Relaxed crystal structures

HoMgPd (P-62m), relaxed in r2SCAN:
{"group": "P-62m", "cell": {"a": 7.394, "c": 4.03}, "sites": [["Ho", "3f", 0.4125, 0, 0], ["Pd", "1a", 0, 0, 0], ["Pd", "2d", "1/3", "2/3", 0.5], ["Mg", "3g", 0.7562, 0, 0.5]]}

HoMgPdH (P-62m), relaxed in r2SCAN:
{"group": "P-62m", "cell": {"a": 7.271, "c": 4.242}, "sites": [["Ho", "3f", 0.4098, 0, 0], ["Pd", "1a", 0, 0, 0], ["Pd", "2d", "1/3", "2/3", 0.5], ["Mg", "3g", 0.7476, 0, 0.5], ["H", "3f", 0.7492, 0, 0]]}

Ho3Mg3PdIn2H3 (P-62m), relaxed in r2SCAN:
{"group": "P-62m", "cell": {"a": 7.382, "c": 4.552}, "sites": [["Ho", "3f", 0.4097, 0, 0], ["Pd", "1a", 0, 0, 0], ["In", "2d", "1/3", "2/3", 0.5], ["Mg", "3g", 0.7622, 0, 0.5], ["H", "3f", 0.7589, 0, 0]]}

Ho3Mg3PdIn2 (P-62m), relaxed in r2SCAN:
{"group": "P-62m", "cell": {"a": 7.457, "c": 4.441}, "sites": [["Ho", "3f", 0.4035, 0, 0], ["Pd", "1a", 0, 0, 0], ["In", "2d", "1/3", "2/3", 0.5], ["Mg", "3g", 0.7669, 0, 0.5]]}

Ho3Mg3PtIn2 (P-62m), relaxed in r2SCAN:
{"group": "P-62m", "cell": {"a": 7.433, "c": 4.442}, "sites": [["Ho", "3f", 0.3979, 0, 0], ["Pt", "1a", 0, 0, 0], ["In", "2d", "1/3", "2/3", 0.5], ["Mg", "3g", 0.7684, 0, 0.5]]}

Ho3Mg3PdIn2H (Amm2), relaxed in r2SCAN:
{"group": "Amm2", "cell": {"a": 4.465, "b": 12.835, "c": 7.453}, "sites": [["Ho", "2a", 0, 0, 0], ["Ho", "4d", 0, 0.2012, 0.3896], ["Mg", "2b", 0.5, 0, 0.3577], ["Mg", "4e", 0.5, 0.1167, 0.7109], ["Pd", "2a", 0, 0, 0.5917], ["In", "4e", 0.5, 0.1675, 0.0887], ["H", "2a", 0, 0, 0.3464]]}

Ho3Mg3Pd3H (Amm2), relaxed in r2SCAN:
{"group": "Amm2", "cell": {"a": 4.156, "b": 12.586, "c": 7.33}, "sites": [["Ho", "2a", 0, 0, 0], ["Ho", "4d", 0, 0.2046, 0.3766], ["Mg", "2b", 0.5, 0, 0.3398], ["Mg", "4e", 0.5, 0.1228, 0.7098], ["Pd", "2a", 0, 0, 0.5905], ["Pd", "4e", 0.5, 0.1674, 0.084], ["H", "2a", 0, 0, 0.3375]]}

HoMgGa (P-62m), relaxed in r2SCAN:
{"group": "P-62m", "cell": {"a": 7.215, "c": 4.392}, "sites": [["Ho", "3f", 0.4259, 0, 0], ["Ga", "1a", 0, 0, 0], ["Ga", "2d", "1/3", "2/3", 0.5], ["Mg", "3g", 0.7567, 0, 0.5]]}

Ho3Mg3RhGa2 (P-62m), relaxed in r2SCAN:
{"group": "P-62m", "cell": {"a": 7.234, "c": 4.279}, "sites": [["Ho", "3f", 0.4076, 0, 0], ["Rh", "1a", 0, 0, 0], ["Ga", "2d", "1/3", "2/3", 0.5], ["Mg", "3g", 0.7614, 0, 0.5]]}

Ho3Mg3RhGa2H (Amm2), relaxed in r2SCAN:
{"group": "Amm2", "cell": {"a": 4.305, "b": 12.444, "c": 7.282}, "sites": [["Ho", "2a", 0, 0, 0], ["Ho", "4d", 0, 0.2063, 0.3812], ["Mg", "2b", 0.5, 0, 0.3454], ["Mg", "4e", 0.5, 0.1185, 0.7053], ["Rh", "2a", 0, 0, 0.5745], ["Ga", "4e", 0.5, 0.1678, 0.0833], ["H", "2a", 0, 0, 0.3375]]}

Ho3Mg3RhAu2 (P-62m), relaxed in r2SCAN:
{"group": "P-62m", "cell": {"a": 7.376, "c": 4.131}, "sites": [["Ho", "3f", 0.4026, 0, 0], ["Rh", "1a", 0, 0, 0], ["Au", "2d", "1/3", "2/3", 0.5], ["Mg", "3g", 0.7614, 0, 0.5]]}

Ho3Mg3RhAu2 (P-62m), relaxed in PBE:
{"group": "P-62m", "cell": {"a": 7.395, "c": 4.194}, "sites": [["Ho", "3f", 0.4015, 0, 0], ["Rh", "1a", 0, 0, 0], ["Au", "2d", "1/3", "2/3", 0.5], ["Mg", "3g", 0.7607, 0, 0.5]]}

Ho3RhAu2Cd3 (P-62m), relaxed in r2SCAN:
{"group": "P-62m", "cell": {"a": 7.636, "c": 3.857}, "sites": [["Ho", "3f", 0.3911, 0, 0], ["Rh", "1a", 0, 0, 0], ["Au", "2d", "1/3", "2/3", 0.5], ["Cd", "3g", 0.7438, 0, 0.5]]}

Ho3RhAu2Cd3H3 (P-62m), relaxed in r2SCAN:
{"group": "P-62m", "cell": {"a": 7.364, "c": 4.318}, "sites": [["Ho", "3f", 0.4082, 0, 0], ["Rh", "1a", 0, 0, 0], ["Au", "2d", "1/3", "2/3", 0.5], ["Cd", "3g", 0.7529, 0, 0.5], ["H", "3f", 0.7666, 0, 0]]}

Ho3Mg3CuGa2 (P-62m), relaxed in r2SCAN:
{"group": "P-62m", "cell": {"a": 7.255, "c": 4.259}, "sites": [["Ho", "3f", 0.4143, 0, 0], ["Cu", "1a", 0, 0, 0], ["Ga", "2d", "1/3", "2/3", 0.5], ["Mg", "3g", 0.759, 0, 0.5]]}

Ho3Mg3CuAu2 (P-62m), relaxed in r2SCAN:
{"group": "P-62m", "cell": {"a": 7.523, "c": 3.99}, "sites": [["Ho", "3f", 0.4115, 0, 0], ["Cu", "1a", 0, 0, 0], ["Au", "2d", "1/3", "2/3", 0.5], ["Mg", "3g", 0.7607, 0, 0.5]]}

Ho3Mg3CuAu2H3 (P-62m), relaxed in r2SCAN:
{"group": "P-62m", "cell": {"a": 7.307, "c": 4.274}, "sites": [["Ho", "3f", 0.4062, 0, 0], ["Cu", "1a", 0, 0, 0], ["Au", "2d", "1/3", "2/3", 0.5], ["Mg", "3g", 0.7529, 0, 0.5], ["H", "3f", 0.7724, 0, 0]]}
